Relaxed structures: LiRhF4

A uniaxial stress strained LiRhF4 along [010]. Positive strain is tensile. Indices refer to the conventional cell of the ordered crystal (Cmmm). On the tetragonal axes of the simpler crystal in which Rh and Li aren't told apart, [010] is of the type <110>. The atoms and the rest of the lattice relaxed, so that the only stress is the imposed one.

LiRhF4 (Cmmm), relaxed in HSE06 (our DFT code) (doubtful: two programs disagree under PBEsol):
{"group": "Cmmm", "cell": {"a": 6.456, "b": 7.044, "c": 3.04}, "sites": [["F", "4h", 0.1973, 0, 0.5], ["F", "4i", 0, 0.318, 0], ["Li", "2a", 0, 0, 0], ["Rh", "2c", 0, 0.5, 0.5]]}

LiRhF4 (Cmmm), relaxed in PBEsol (our DFT code) (doubtful: two programs disagree under PBEsol):
{"group": "Cmmm", "cell": {"a": 6.434, "b": 6.967, "c": 3.041}, "sites": [["F", "4h", 0.1951, 0, 0.5], ["F", "4i", 0, 0.3157, 0], ["Li", "2a", 0, 0, 0], ["Rh", "2c", 0, 0.5, 0.5]]}

LiRhF4 (Cmmm), relaxed in r2SCAN (our DFT code) (doubtful: two programs disagree under PBEsol):
{"group": "Cmmm", "cell": {"a": 6.449, "b": 6.784, "c": 3.054}, "sites": [["F", "4h", 0.1955, 0, 0.5], ["F", "4i", 0, 0.3099, 0], ["Li", "2a", 0, 0, 0], ["Rh", "2c", 0, 0.5, 0.5]]}

LiRhF4 (Cmmm), relaxed in SG4 (VASP):
{"group": "Cmmm", "cell": {"a": 6.457, "b": 7.056, "c": 3.044}, "sites": [["F", "4h", 0.1956, 0, 0.5], ["F", "4i", 0, 0.3174, 0], ["Li", "2a", 0, 0, 0], ["Rh", "2c", 0, 0.5, 0.5]]}

LiRhF4 (Cmmm), relaxed in LDA (SIESTA):
{"group": "Cmmm", "cell": {"a": 6.323, "b": 6.543, "c": 3.035}, "sites": [["F", "4h", 0.1924, 0, 0.5], ["F", "4i", 0, 0.3066, 0], ["Li", "2a", 0, 0, 0], ["Rh", "2c", 0, 0.5, 0.5]]}

LiRhF4 (Cmmm), -1.2% uniaxial strain along [010], relaxed in HSE06 (our DFT code):
{"group": "Cmmm", "cell": {"a": 6.461, "b": 6.959, "c": 3.045}, "sites": [["F", "4h", 0.1976, 0, 0.5], ["F", "4i", 0, 0.3163, 0], ["Li", "2a", 0, 0, 0], ["Rh", "2c", 0, 0.5, 0.5]]}

LiRhF4 (Cmmm), -1.2% uniaxial strain along [010], relaxed in PBEsol (our DFT code):
{"group": "Cmmm", "cell": {"a": 6.437, "b": 6.883, "c": 3.047}, "sites": [["F", "4h", 0.1953, 0, 0.5], ["F", "4i", 0, 0.3141, 0], ["Li", "2a", 0, 0, 0], ["Rh", "2c", 0, 0.5, 0.5]]}

LiRhF4 (Cmmm), -1.2% uniaxial strain along [010], relaxed in r2SCAN (our DFT code):
{"group": "Cmmm", "cell": {"a": 6.453, "b": 6.702, "c": 3.063}, "sites": [["F", "4h", 0.1957, 0, 0.5], ["F", "4i", 0, 0.3085, 0], ["Li", "2a", 0, 0, 0], ["Rh", "2c", 0, 0.5, 0.5]]}

LiRhF4 (Cmmm), +1.2% uniaxial strain along [010], relaxed in HSE06 (our DFT code):
{"group": "Cmmm", "cell": {"a": 6.451, "b": 7.128, "c": 3.035}, "sites": [["F", "4h", 0.197, 0, 0.5], ["F", "4i", 0, 0.3198, 0], ["Li", "2a", 0, 0, 0], ["Rh", "2c", 0, 0.5, 0.5]]}

LiRhF4 (Cmmm), +1.2% uniaxial strain along [010], relaxed in PBEsol (our DFT code):
{"group": "Cmmm", "cell": {"a": 6.43, "b": 7.05, "c": 3.035}, "sites": [["F", "4h", 0.1949, 0, 0.5], ["F", "4i", 0, 0.3174, 0], ["Li", "2a", 0, 0, 0], ["Rh", "2c", 0, 0.5, 0.5]]}

LiRhF4 (Cmmm), +1.2% uniaxial strain along [010], relaxed in r2SCAN (our DFT code):
{"group": "Cmmm", "cell": {"a": 6.446, "b": 6.865, "c": 3.047}, "sites": [["F", "4h", 0.1953, 0, 0.5], ["F", "4i", 0, 0.3114, 0], ["Li", "2a", 0, 0, 0], ["Rh", "2c", 0, 0.5, 0.5]]}

LiRhF4 (Cmmm), +2.4% uniaxial strain along [010], relaxed in HSE06 (our DFT code) (doubtful: two programs disagree under PBEsol):
{"group": "Cmmm", "cell": {"a": 6.447, "b": 7.213, "c": 3.031}, "sites": [["F", "4h", 0.1968, 0, 0.5], ["F", "4i", 0, 0.3216, 0], ["Li", "2a", 0, 0, 0], ["Rh", "2c", 0, 0.5, 0.5]]}

LiRhF4 (Cmmm), +2.4% uniaxial strain along [010], relaxed in PBEsol (our DFT code) (doubtful: two programs disagree under PBEsol):
{"group": "Cmmm", "cell": {"a": 6.427, "b": 7.134, "c": 3.03}, "sites": [["F", "4h", 0.1947, 0, 0.5], ["F", "4i", 0, 0.3191, 0], ["Li", "2a", 0, 0, 0], ["Rh", "2c", 0, 0.5, 0.5]]}

LiRhF4 (Cmmm), +2.4% uniaxial strain along [010], relaxed in r2SCAN (our DFT code) (doubtful: two programs disagree under PBEsol):
{"group": "Cmmm", "cell": {"a": 6.443, "b": 6.947, "c": 3.04}, "sites": [["F", "4h", 0.1951, 0, 0.5], ["F", "4i", 0, 0.313, 0], ["Li", "2a", 0, 0, 0], ["Rh", "2c", 0, 0.5, 0.5]]}

LiRhF4 (Cmmm), +2.4% uniaxial strain along [010], relaxed in SG4 (VASP):
{"group": "Cmmm", "cell": {"a": 6.451, "b": 7.227, "c": 3.035}, "sites": [["F", "4h", 0.1952, 0, 0.5], ["F", "4i", 0, 0.3209, 0], ["Li", "2a", 0, 0, 0], ["Rh", "2c", 0, 0.5, 0.5]]}

LiRhF4 (Cmmm), +2.4% uniaxial strain along [010], relaxed in LDA (SIESTA):
{"group": "Cmmm", "cell": {"a": 6.322, "b": 6.7, "c": 3.017}, "sites": [["F", "4h", 0.1923, 0, 0.5], ["F", "4i", 0, 0.309, 0], ["Li", "2a", 0, 0, 0], ["Rh", "2c", 0, 0.5, 0.5]]}

LiRhF4 (Cmmm), +2.4% uniaxial strain along [010], other dimensions held, relaxed in HSE06 (our DFT code):
{"group": "Cmmm", "cell": {"a": 6.456, "b": 7.213, "c": 3.04}, "sites": [["F", "4h", 0.197, 0, 0.5], ["F", "4i", 0, 0.3221, 0], ["Li", "2a", 0, 0, 0], ["Rh", "2c", 0, 0.5, 0.5]]}

LiRhF4 (Cmmm), +2.4% uniaxial strain along [010], other dimensions held, relaxed in PBEsol (our DFT code):
{"group": "Cmmm", "cell": {"a": 6.434, "b": 7.134, "c": 3.041}, "sites": [["F", "4h", 0.1948, 0, 0.5], ["F", "4i", 0, 0.3197, 0], ["Li", "2a", 0, 0, 0], ["Rh", "2c", 0, 0.5, 0.5]]}

LiRhF4 (Cmmm), +2.4% uniaxial strain along [010], other dimensions held, relaxed in r2SCAN (our DFT code):
{"group": "Cmmm", "cell": {"a": 6.45, "b": 6.947, "c": 3.054}, "sites": [["F", "4h", 0.1952, 0, 0.5], ["F", "4i", 0, 0.3138, 0], ["Li", "2a", 0, 0, 0], ["Rh", "2c", 0, 0.5, 0.5]]}
